Relaxed structures: I-42d SiO2(001) on R-3 CaMgC2O6(10-14)

3 cells of SiO2(001) on 2 of CaMgC2O6(10-14), with [010] along [1-210]; the film is strained by +4.3% and −1.8% in the plane and −0.9% along its normal. The learned potential PET-MAD placed the film on the substrate, for up to three pairs of terminations. DFT then relaxed up to 6 Å on each side of the interface, with the rest of the substrate held and the rest of the film rigid, and the same atoms of each slab alone.

The interface (28 C, 14 Ca, 14 Mg, 144 O and 30 Si atoms), relaxed in r2SCAN+rVV10:
230
Lattice="4.7992 0 0 0 15.2844 0 0 0 51.2" pbc="T T F"
O 1.958 5.859 6.872
O 1.958 13.501 6.872
O 3.328 2.175 7.011
O 3.328 9.817 7.011
O 1.221 2.719 7.537
C 2.479 6.805 7.518
O 1.221 10.361 7.537
C 2.479 14.448 7.518
O 3.774 6.945 7.551
O 3.774 14.587 7.551
C 2.5 2.836 7.702
Ca 0.036 4.792 7.661
C 2.5 10.479 7.702
Ca 0.036 12.434 7.661
Mg 0.034 1.049 7.779
Mg 0.034 8.691 7.779
O 1.75 7.634 8.213
O 1.75 15.276 8.213
O 2.934 3.701 8.569
O 2.934 11.343 8.569
O 4.312 1.306 9.708
O 4.312 8.948 9.708
O 0.768 5.149 9.861
O 0.768 12.791 9.861
Ca 2.375 0.209 10.503
C 0.018 2.209 10.474
Mg 2.41 4.046 10.511
O 3.528 5.79 10.475
Ca 2.375 7.852 10.503
C 0.018 9.852 10.474
Mg 2.41 11.689 10.511
O 3.528 13.432 10.475
O 1.291 2.314 10.563
C 0.003 5.873 10.597
O 1.291 9.956 10.563
C 0.003 13.515 10.597
O 4.052 2.958 11.173
O 4.052 10.6 11.173
O 0.518 6.713 11.417
O 0.518 14.355 11.417
O 1.889 4.351 12.503
O 1.889 11.993 12.503
O 3.17 0.5 12.752
O 3.17 8.142 12.752
C 2.4 5.221 13.306
C 2.4 12.863 13.306
O 1.119 1.141 13.361
Ca 0 3.229 13.391
O 3.68 5.318 13.421
Mg 0 7.05 13.391
O 1.119 8.783 13.361
Ca 0 10.871 13.391
O 3.68 12.96 13.421
Mg 0 14.693 13.391
C 2.4 1.238 13.476
C 2.4 8.88 13.476
O 1.63 5.959 14.03
O 1.63 13.601 14.03
O 2.91 2.108 14.279
O 2.91 9.75 14.279
O 4.288 7.364 15.365
O 4.288 15.007 15.365
O 0.77 3.513 15.614
O 0.77 11.156 15.614
C 0 0.593 16.168
O 3.518 4.155 16.223
C 0 8.235 16.168
O 3.518 11.797 16.223
O 1.281 0.689 16.283
Mg 2.4 2.422 16.253
C 0 4.251 16.338
Ca 2.4 6.243 16.253
O 1.281 8.331 16.283
Mg 2.4 10.064 16.253
C 0 11.894 16.338
Ca 2.4 13.885 16.253
O 4.029 1.331 16.892
O 4.029 8.973 16.892
O 0.511 5.122 17.141
O 0.511 12.764 17.141
O 1.889 2.736 18.227
O 1.889 10.378 18.227
O 3.17 6.527 18.476
O 3.17 14.169 18.476
C 2.4 3.606 19.029
C 2.4 11.249 19.029
Ca 0 1.615 19.115
O 3.68 3.703 19.145
Mg 0 5.436 19.115
O 1.119 7.168 19.085
Ca 0 9.257 19.115
O 3.68 11.345 19.145
Mg 0 13.078 19.115
O 1.119 14.811 19.085
C 2.4 7.265 19.2
C 2.4 14.907 19.2
O 1.63 4.344 19.754
O 1.63 11.987 19.754
O 2.91 0.493 20.003
O 2.91 8.136 20.003
O 4.275 5.781 21.108
O 4.285 13.267 21.183
O 0.783 1.749 21.275
O 0.759 9.745 21.441
C 0.007 6.682 21.861
O 1.29 6.769 21.924
C 0.04 14.196 21.887
O 1.318 14.312 21.902
Mg 2.453 0.752 21.973
O 3.586 2.49 21.959
Ca 2.431 4.578 21.978
Mg 2.387 8.477 21.993
O 3.447 10.213 21.965
Ca 2.192 12.169 22.025
C 0.07 2.468 22.071
C 4.7 10.319 22.205
O 4.088 7.461 22.585
O 4.124 14.971 22.614
O 0.666 3.163 22.951
O 0.3 11.082 23.168
O 3.855 5.108 23.987
O 1.863 8.81 23.957
O 2.196 0.82 24.05
O 1.676 5.191 24.093
O 1.47 12.944 24.339
C 2.804 5.646 24.507
Ca 4.75 0.297 24.789
C 2.352 1.818 24.883
Mg 0.236 3.78 24.901
Ca 0.394 6.959 24.875
C 2.177 9.404 25.011
O 3.53 2.278 25.054
Mg 4.58 11.672 25.107
C 2.226 13.524 25.147
O 3.49 13.462 25.117
O 3.042 10.276 25.201
O 2.864 6.635 25.295
O 1.333 2.209 25.531
O 1.355 9.008 26.062
O 1.646 14.295 26.105
O 0.464 5.083 26.34
O 0.527 12.045 26.876
Si 0.956 13.441 27.445
Si 1.749 8.56 27.625
Si 1.198 5.359 27.703
O 1.442 7 27.797
O 3.302 8.919 27.788
O 2.594 4.523 27.918
O 4.548 14.453 27.913
O 2.123 13.544 28.561
O 0.869 9.419 28.67
O 0.244 4.952 28.952
Si 4.134 9.226 29.147
Si 3.483 14.208 29.134
Si 3.563 4.385 29.212
O 3.729 2.867 29.766
O 3.179 0.311 29.903
O 3.503 10.529 29.854
O 4.049 7.9 30.047
O 4.157 13.104 30.116
O 2.918 5.401 30.305
Si 3.558 1.626 30.795
Si 3.646 11.771 30.884
Si 3.555 6.705 31.003
O 0.033 1.212 31.711
O 2.297 12.2 31.664
O 2.428 2.079 31.846
O 4.796 6.174 31.867
O 2.412 7.337 31.931
O 4.697 11.277 31.983
Si 1.192 1.625 32.769
Si 1.192 6.72 32.769
Si 1.192 11.815 32.769
O 1.685 0.351 33.642
O 0.703 2.9 33.641
O 1.685 5.446 33.642
O 0.703 7.995 33.641
O 1.685 10.541 33.642
O 0.703 13.09 33.641
Si 1.191 4.174 34.517
Si 1.191 9.268 34.517
Si 1.191 14.363 34.517
O 4.789 4.699 35.45
O 4.789 9.794 35.45
O 4.789 14.888 35.45
O 2.389 3.648 35.454
O 2.389 8.743 35.454
O 2.389 13.838 35.454
Si 3.591 4.172 36.386
Si 3.591 9.267 36.386
Si 3.591 14.362 36.386
O 3.103 0.353 37.259
O 4.084 2.899 37.26
O 3.103 5.448 37.259
O 4.084 7.994 37.26
O 3.103 10.543 37.259
O 4.084 13.089 37.26
Si 3.591 1.626 38.134
Si 3.591 6.721 38.134
Si 3.591 11.816 38.134
O 0.01 1.123 39.058
O 2.417 2.126 39.108
O 0.01 6.218 39.058
O 2.417 7.221 39.108
O 0.01 11.312 39.058
O 2.417 12.316 39.108
Si 1.16 1.708 40.016
Si 1.16 6.803 40.016
Si 1.16 11.898 40.016
O 0.701 3.056 40.772
O 0.701 8.151 40.772
O 0.701 13.246 40.772
O 1.52 0.522 41.058
O 1.52 5.616 41.058
O 1.52 10.711 41.058
Si 0.927 4.302 41.779
Si 0.927 9.397 41.779
Si 0.927 14.492 41.779
O 4.278 4.619 42.434
O 4.278 9.714 42.434
O 4.278 14.808 42.434
O 1.906 3.845 42.977
O 1.906 8.94 42.977
O 1.906 14.034 42.977
Si 3.429 3.617 43.377
Si 3.429 8.712 43.377
Si 3.429 13.807 43.377
O 3.973 2.554 44.3
O 3.973 7.649 44.3
O 3.973 12.744 44.3

The strained slab of I-42d SiO2(001) alone (60 O and 30 Si atoms), relaxed in r2SCAN+rVV10:
90
Lattice="4.7992 0 0 0 15.2844 0 0 0 32" pbc="T T F"
O 0.575 4.811 6.992
Si 1.245 5.144 8.313
O 1.817 6.754 8.501
O 3.447 9.056 8.465
O 4.126 13.99 8.672
O 2.529 4.217 8.85
O 0.237 11.332 8.759
Si 2.379 8.015 9.23
Si 4.557 9.807 9.349
Si 0.288 12.821 9.28
O 0.219 5.013 9.669
O 1.121 9.037 9.677
O 1.719 13.432 9.656
Si 3.117 14.164 9.945
Si 3.64 4.267 9.974
O 3.948 2.712 10.533
O 3.324 7.61 10.504
O 3.692 10.353 10.665
O 3.079 0.202 10.781
O 4.092 12.918 10.755
O 3.011 5.054 11.297
Si 3.58 1.598 11.587
Si 3.468 6.536 11.71
Si 3.601 11.553 11.682
O 2.204 12.081 12.29
O 0.145 6.403 12.361
O 4.794 1.083 12.54
O 2.402 2.049 12.581
O 2.567 7.196 12.878
O 4.606 11.301 12.863
Si 1.186 1.595 13.525
Si 1.186 6.69 13.525
Si 1.186 11.785 13.525
O 1.679 0.322 14.399
O 0.698 2.87 14.398
O 1.679 5.416 14.399
O 0.698 7.965 14.398
O 1.679 10.511 14.399
O 0.698 13.06 14.398
Si 1.186 4.144 15.273
Si 1.186 9.239 15.273
Si 1.186 14.334 15.273
O 2.383 3.618 16.211
O 4.784 4.669 16.207
O 2.383 8.713 16.211
O 4.784 9.764 16.207
O 2.383 13.808 16.211
O 4.784 14.858 16.207
Si 3.586 4.142 17.143
Si 3.586 9.237 17.143
Si 3.586 14.332 17.143
O 3.097 0.323 18.016
O 4.079 2.869 18.016
O 3.097 5.418 18.016
O 4.079 7.964 18.016
O 3.097 10.513 18.016
O 4.079 13.059 18.016
Si 3.585 1.596 18.891
Si 3.585 6.691 18.891
Si 3.585 11.786 18.891
O 0.004 1.093 19.814
O 0.004 6.188 19.814
O 0.004 11.282 19.814
O 2.411 2.096 19.865
O 2.411 7.191 19.865
O 2.411 12.286 19.865
Si 1.155 1.679 20.773
Si 1.155 6.773 20.773
Si 1.155 11.868 20.773
O 0.695 3.026 21.529
O 0.695 8.121 21.529
O 0.695 13.216 21.529
O 1.515 0.492 21.815
O 1.515 5.587 21.815
O 1.515 10.681 21.815
Si 0.921 4.272 22.535
Si 0.921 9.367 22.535
Si 0.921 14.462 22.535
O 4.272 4.589 23.191
O 4.272 9.684 23.191
O 4.272 14.779 23.191
O 1.9 3.815 23.734
O 1.9 8.91 23.734
O 1.9 14.004 23.734
Si 3.423 3.587 24.133
Si 3.423 8.682 24.133
Si 3.423 13.777 24.133
O 3.968 2.524 25.057
O 3.968 7.619 25.057
O 3.968 12.714 25.057
